Relaxed point defects in Sr12Al14O33 (I-4)

Each is one defect in a periodic cell, named by the atoms that it adds and removes. Nearby atoms may have rearranged, and its site needn't be the most stable one. Unless it was free, the lattice is the bulk crystal's, which may come from another functional.

One interstitial Ni atom (Al14NiO33Sr12, charge +4), loosely relaxed in r2SCAN:
60
Lattice="6.1724 -6.1724 6.1325 6.1724 6.1724 6.1325 -6.1724 -6.1724 6.1325" pbc="T T T"
Ni 0.53 -0.822 2.364
O 2.281 -0.685 3.176
O -0.375 -1.953 3.635
Al 3.074 -1.604 4.512
Sr 3.152 1.847 4.545
Al 0.313 -3.211 4.682
O 1.917 -2.712 5.193
O 5.394 2.308 5.36
O 3.61 -0.397 5.654
O -0.522 -3.571 6.201
Sr 0.045 -6.132 6.302
O 2.483 -5.476 6.844
O 2.592 1.746 7.056
O -4.885 -5.806 7.217
Al 3.309 0.144 7.333
O 5.146 -6.845 7.357
Sr 1.798 -3.175 7.638
Al -1.552 -3.133 7.57
Sr 4.922 2.956 7.634
Sr 7.411 -3.173 7.694
Al -3.217 -6.052 7.816
Al 3.456 -6.437 7.919
O 4.925 0.478 7.995
O 7.512 -0.594 8.128
O 2.782 -8.07 8.169
O -2.582 -4.458 8.176
O 2.386 -0.907 8.339
O -0.458 -2.584 8.833
Sr 0.23 0.003 8.957
Al 6.199 0.01 9.113
O 3.702 -5.8 9.544
O 6.999 -3.897 10.033
O -1.813 -8.833 10.084
O 1.812 -3.56 10.119
O 6.732 1.378 10.086
O 5.657 -1.204 10.261
Al -0.209 -9.473 10.521
Al 0.201 -2.899 10.456
Sr 2.975 -8.059 10.664
Al 3.043 -4.639 10.69
Sr 3.134 -1.375 10.662
Sr 9.271 1.28 10.706
Al 6.008 -2.793 10.915
Sr 5.861 -5.85 10.974
O 0.583 -1.287 11.102
O -0.567 -11.092 11.198
O 4.404 -3.584 11.176
O 0.758 -8.491 11.552
O 2.457 -5.749 11.919
Sr -0.013 -6.189 11.956
Al 0.016 -0.055 12.183
O 6.659 -2.483 12.537
O 3.966 -0.838 12.956
O 3.442 -8.14 13.139
O 4.906 -5.601 13.282
Al 2.871 -6.514 13.439
Sr 4.493 -3.1 13.727
Al 7.768 -3.094 13.765
O 3.964 -5.527 14.475
O 6.728 -3.615 15.09

One interstitial Ni atom (Al14NiO33Sr12), loosely relaxed in r2SCAN:
60
Lattice="6.1724 -6.1724 6.1325 6.1724 6.1724 6.1325 -6.1724 -6.1724 6.1325" pbc="T T T"
O 2.523 -0.457 3.357
O -0.855 -2.501 3.69
Sr -0.017 -0.071 3.721
Al 3.045 -1.571 4.608
Sr 2.899 1.684 4.668
Al 0.16 -3.382 4.772
O 1.792 -2.712 5.057
O 5.294 2.211 5.298
O 3.608 -0.546 5.924
O 0.376 0.085 6.127
Sr 0.078 -6.244 6.359
O -0.501 -3.836 6.372
O 2.297 -5.262 6.934
O -2.2 -7.014 6.978
O -4.785 -5.66 7.067
O 4.888 -6.666 7.193
O 2.726 1.857 7.186
Al 3.307 0.209 7.51
Sr 7.515 -3.152 7.596
Al -1.527 -3.113 7.615
Sr 1.68 -2.903 7.587
Sr 4.865 3.134 7.553
Al 3.3 -6.304 7.871
Al -3.255 -5.985 7.887
O 2.58 -7.916 8.12
O 7.442 -0.649 8.099
O 4.962 0.564 8.078
O -2.638 -4.35 8.238
O 2.404 -0.756 8.612
Sr 0.047 0.03 8.743
O -0.484 -2.553 8.905
Al 6.189 -0.047 9.179
O 3.616 -5.732 9.506
O 6.901 -3.841 9.812
O 1.778 -3.549 10.132
O -1.82 -8.793 10.182
O 5.558 -1.277 10.267
O 6.778 1.173 10.288
Al -0.208 -9.463 10.503
Al 0.152 -2.933 10.496
Sr 3.073 -7.946 10.646
Al 3.036 -4.625 10.733
Sr 3.022 -1.329 10.846
Sr 9.273 1.334 10.783
Al 5.919 -2.907 10.872
O -0.522 -11.069 11.171
O 0.485 -1.359 11.235
O 4.288 -3.501 11.253
O 0.789 -8.461 11.483
Sr -0.052 -6.211 12.033
O 2.362 -5.618 12.015
Al 0.012 -0.009 12.251
O 6.68 -2.581 12.446
Ni 5.1 -7.037 12.544
O 3.503 -8.028 13.162
Al 2.876 -6.349 13.562
Sr 4.449 -3.199 13.751
Al 7.731 -3.088 13.754
O 3.731 -5.345 14.686
O 6.631 -3.594 15.023

One interstitial Ni atom (Al14NiO33Sr12, charge +1, atomic moments summing to 1 μB), loosely relaxed in r2SCAN:
60
Lattice="6.1724 -6.1724 6.1325 6.1724 6.1724 6.1325 -6.1724 -6.1724 6.1325" pbc="T T T"
O 2.523 -0.464 3.359
Sr -0.012 -0.035 3.539
O -0.875 -2.447 3.749
Al 3.045 -1.572 4.613
Sr 2.857 1.67 4.701
Al 0.174 -3.372 4.761
O 1.795 -2.712 5.075
O 5.271 2.234 5.308
O 3.61 -0.547 5.926
O 0.392 0.133 6.017
Sr 0.06 -6.231 6.352
O -0.504 -3.739 6.378
O 2.296 -5.281 6.9
O -2.21 -6.99 6.966
O -4.829 -5.67 7.127
O 4.89 -6.68 7.215
O 2.715 1.844 7.209
Al 3.308 0.196 7.515
Sr 7.485 -3.159 7.599
Sr 1.731 -2.951 7.615
Sr 4.851 3.112 7.585
Al -1.538 -3.145 7.671
Al 3.286 -6.315 7.858
Al -3.268 -5.988 7.893
O 2.574 -7.923 8.121
O 7.445 -0.674 8.123
O 4.965 0.554 8.074
O -2.68 -4.335 8.243
O 2.396 -0.776 8.603
Sr 0.08 0.041 8.837
O -0.471 -2.537 8.902
Al 6.175 -0.057 9.186
O 3.601 -5.735 9.495
O 6.885 -3.831 9.8
O -1.828 -8.801 10.183
O 1.761 -3.566 10.162
O 5.552 -1.278 10.281
O 6.764 1.184 10.278
Al -0.217 -9.459 10.517
Al 0.143 -2.925 10.508
Sr 3.006 -7.945 10.603
Al 3.038 -4.631 10.733
Sr 9.271 1.323 10.744
Sr 3.031 -1.343 10.841
Al 5.913 -2.913 10.88
O -0.526 -11.072 11.18
O 0.484 -1.337 11.218
O 4.287 -3.518 11.27
O 0.779 -8.454 11.498
Sr -0.061 -6.188 12.021
O 2.422 -5.678 12.01
Al 0 -0.014 12.261
Ni 5.239 -7.069 12.457
O 6.67 -2.585 12.455
O 3.643 -7.957 13.133
Al 2.839 -6.363 13.588
Sr 4.458 -3.163 13.768
Al 7.722 -3.094 13.761
O 3.81 -5.39 14.625
O 6.634 -3.595 15.043

One interstitial Ni atom (Al14NiO33Sr12, charge +3, atomic moments summing to 2.8 μB), loosely relaxed in r2SCAN:
60
Lattice="6.1724 -6.1724 6.1325 6.1724 6.1724 6.1325 -6.1724 -6.1724 6.1325" pbc="T T T"
O 2.477 -0.466 3.342
O -0.847 -2.204 4.111
Al 3.08 -1.554 4.581
Sr 2.978 1.726 4.644
Al 0.302 -3.383 4.78
O 1.856 -2.69 5.135
O 5.298 2.343 5.392
Ni -0.868 -1.457 5.894
O 3.643 -0.487 5.857
Sr 0.031 -6.25 6.337
O -0.447 -3.532 6.402
O 2.277 -5.35 6.813
O 4.916 -6.715 7.199
O -4.882 -5.625 7.177
O 2.678 1.81 7.154
Al 3.321 0.183 7.471
Sr 7.466 -3.123 7.609
Sr 1.849 -3.07 7.706
Sr 4.843 3.089 7.656
Al 3.288 -6.344 7.788
Al -1.541 -3.152 7.753
Al -3.296 -5.997 7.875
O 2.627 -7.967 8.089
O 7.493 -0.635 8.102
O 4.959 0.565 8.072
O -2.667 -4.356 8.23
O 2.376 -0.819 8.501
O -0.452 -2.517 8.927
Sr 0.083 0.044 8.87
Al 6.195 -0.053 9.149
Sr 6.147 -6.058 9.445
O 3.58 -5.713 9.416
O 6.946 -3.831 9.845
O -1.842 -8.807 10.119
O 1.767 -3.573 10.201
O 6.738 1.244 10.209
O 5.604 -1.262 10.264
Al -0.246 -9.446 10.514
Sr 2.762 -7.899 10.511
Al 0.178 -2.87 10.544
Al 3.068 -4.633 10.705
Sr 9.307 1.292 10.682
Sr 3.072 -1.337 10.769
Al 5.944 -2.892 10.879
O -0.547 -11.058 11.175
O 4.33 -3.537 11.229
O 0.555 -1.264 11.172
O 0.692 -8.42 11.535
O 2.507 -5.753 11.945
Sr -0.038 -6.112 12.02
Al 0.01 0.005 12.239
O 6.117 -6.187 12.256
O 6.646 -2.567 12.475
O 3.926 -0.797 13.045
O 3.71 -7.964 13.105
Al 2.891 -6.363 13.555
Al 7.723 -3.106 13.744
Sr 4.448 -3.138 13.754
O 3.892 -5.408 14.563
O 6.681 -3.576 15.071
